Relaxed structures from a DFT study of the reaction O-Mg(C5H5)* + NH3 → O-Mg(NH2)* + CpH (co-reactant's ligand exchange; following O-H* + MgCp2 → O-Mg(C5H5)* + CpH; the grafted Mg is bonded to one O and one OH of the surface) on α-cristobalite SiO2(101) with 4.9 single silanols per nm²

They can include metastable forms and reference structures, such as a clean host or a free molecule. Learned potentials proposed many of the starting structures, and made any amorphous part.

A slab (H17MgNO64Si32), relaxed in r2SCAN+rVV10 with the first 40 atoms held:
115
Lattice="12.8567 0 0 -2.0524 12.6918 0 0 0 25" pbc="T T F"
H 7.08 2.814 6
H 3.353 5.987 6
H -0.375 9.16 6
H 8.755 12.333 6
H 1.73 0.184 6.474
H 10.859 3.357 6.474
H 7.132 6.53 6.474
H 3.405 9.703 6.474
O 5.86 1.102 7.332
O 2.133 4.275 7.332
O 11.262 7.448 7.332
O 7.535 10.621 7.332
Si 6.589 2.542 7.355
Si 2.862 5.715 7.355
Si -0.866 8.888 7.355
Si 8.264 12.061 7.355
Si 2.254 0.294 7.843
O 9.266 0.518 7.774
Si 11.383 3.467 7.843
O 5.539 3.691 7.774
Si 7.656 6.64 7.843
O 1.812 6.864 7.774
Si 3.929 9.813 7.843
O 10.942 10.037 7.774
O 0 2.816 7.898
O 9.129 5.989 7.898
O 5.402 9.162 7.898
O 1.675 12.335 7.898
Si 5.232 0.017 8.345
O 2.383 1.84 8.29
Si 1.505 3.19 8.345
O 11.512 5.013 8.29
Si 10.634 6.363 8.345
O 7.785 8.186 8.29
Si 6.907 9.536 8.345
O 4.058 11.358 8.29
O 7.806 2.577 8.414
O 4.078 5.75 8.414
O 0.351 8.923 8.414
O 9.48 12.096 8.414
Si 9.109 1.721 8.848
O 10.406 2.679 8.863
Si 5.379 4.896 8.851
O 6.68 5.851 8.861
Si 1.649 8.065 8.856
O 2.953 9.019 8.862
Si 10.776 11.235 8.854
O -0.777 12.19 8.862
O 1.513 3.8 9.84
O 10.645 7.013 9.82
O 6.912 10.198 9.815
O 5.295 0.599 9.859
O 8.93 1.149 10.349
O 1.45 7.485 10.348
O 10.536 10.654 10.339
O 5.203 4.341 10.354
Si 4.499 0.416 11.246
O 9.123 5.392 11.221
Si 9.944 6.79 11.248
O 5.381 8.578 11.207
Si 6.204 9.969 11.237
O 1.605 11.737 11.242
O -0.026 2.188 11.258
Si 0.826 3.573 11.281
O 3.617 1.729 11.518
O -0.163 4.817 11.589
O 8.934 8.01 11.564
O 5.195 11.202 11.552
Si 9.343 1.413 11.89
Si 5.615 4.6 11.898
Si 1.88 7.751 11.89
Si 11.009 10.865 11.876
O -0.398 10.222 12.1
O 10.784 0.785 12.242
O 9.458 2.982 12.235
O 7.08 3.989 12.21
O 5.746 6.178 12.24
O 3.35 7.139 12.174
O 1.99 9.316 12.226
O -1.746 12.439 12.227
Si 12.357 1.13 12.4
O 1.95 3.539 12.438
Si 8.634 4.363 12.378
O 11.091 6.778 12.387
Si 4.892 7.54 12.364
O 7.345 9.972 12.381
Si 1.128 10.684 12.433
O 5.572 0.331 12.534
Si -0.424 5.938 12.729
Si 8.676 9.112 12.725
Si 4.981 12.276 12.732
O 8.194 0.698 12.793
Si 3.337 2.749 12.787
O 4.531 3.862 12.825
O 0.822 6.959 12.831
O 9.932 10.117 12.834
O 8.918 5.046 13.835
O 5.143 8.264 13.811
O 1.356 11.332 13.848
O -0.207 1.778 13.869
H 0.721 1.757 14.141
O 3.245 1.915 14.125
H 9.844 5.031 14.12
O -0.779 5.207 14.146
H 6.061 8.25 14.117
O 8.311 8.357 14.124
H 8.662 7.467 14.248
H 4.805 10.572 14.168
O 4.899 11.535 14.185
Mg 4.16 0.273 14.331
H -0.37 4.35 14.311
H 4.135 12.546 15.894
N 5.319 0.348 16.093
H 5.553 1.294 16.376
H 2.843 12.588 16.896
